Relaxed crystal structures

TaMoN (P4/nmm), relaxed in revTPSS:
{"group": "P4/nmm", "origin": 2, "cell": {"a": 3.073, "c": 7.779}, "sites": [["Ta", "2c", 0.25, 0.25, 0.1657], ["Mo", "2c", 0.25, 0.25, 0.5966], ["N", "2c", 0.25, 0.25, 0.876]]}

TaN (P-62m), relaxed in revTPSS:
{"group": "P-62m", "cell": {"a": 5.194, "c": 2.908}, "sites": [["Ta", "1a", 0, 0, 0], ["Ta", "2d", "1/3", "2/3", 0.5], ["N", "3f", 0.3941, 0, 0]]}
